Relaxed point defects in Ca3PbTe4 (Pmmm)

Each is one defect in a periodic cell, named by the atoms that it adds and removes. Nearby atoms may have rearranged, and its site needn't be the most stable one. Unless it was free, the lattice is the bulk crystal's, which may come from another functional.

Na in place of one Ca atom (Ca17NaPb6Te24, charge +1), relaxed in r2SCAN+rVV10:
48
Lattice="0 6.3927 -9.057 0 -6.3927 -9.057 -13.5508 0 0" pbc="T T T"
Te -11.367 -0.005 -16.668
Te -6.691 -0.004 -15.82
Te -2.342 -0.006 -15.801
Te -13.47 -3.195 -13.585
Pb -4.483 0.003 -13.58
Te -9.116 3.192 -13.585
Te -4.512 3.194 -13.586
Pb -8.899 0.001 -13.476
Pb -0.143 -0.022 -13.532
Ca -6.767 -3.205 -11.343
Ca -2.238 -3.218 -11.325
Te -11.28 0 -11.319
Te -6.802 -0.002 -11.261
Te -2.227 -0.002 -11.293
Ca -6.767 3.199 -11.341
Ca -2.238 3.213 -11.322
Ca -11.307 -3.18 -11.236
Ca -11.308 3.178 -11.235
Na -0.49 -6.377 -9.056
Te -8.967 -3.177 -9.057
Te -4.513 -3.181 -9.058
Te -0.049 -3.127 -9.058
Ca -13.497 0 -9.06
Ca -9.084 -0.004 -9.06
Ca -4.5 -0.005 -9.062
Te -0.05 3.128 -9.056
Te -8.968 3.17 -9.056
Te -4.513 3.173 -9.057
Ca -8.653 6.389 -9.06
Ca -4.479 6.388 -9.059
Ca -11.307 -3.183 -6.878
Te -6.801 -0.004 -6.86
Ca -11.307 3.175 -6.877
Ca -6.767 -3.205 -6.773
Ca -2.239 -3.22 -6.792
Te -11.28 -0.004 -6.8
Te -2.229 -0.006 -6.828
Ca -6.767 3.198 -6.771
Ca -2.238 3.212 -6.79
Pb -8.898 -0.002 -4.644
Pb -0.146 -0.023 -4.589
Te -13.475 -3.196 -4.528
Pb -4.483 0.001 -4.539
Te -9.116 3.193 -4.527
Te -4.511 3.195 -4.528
Te -6.691 -0.002 -2.297
Te -2.341 -0.002 -2.315
Te -11.371 -0.001 -1.443
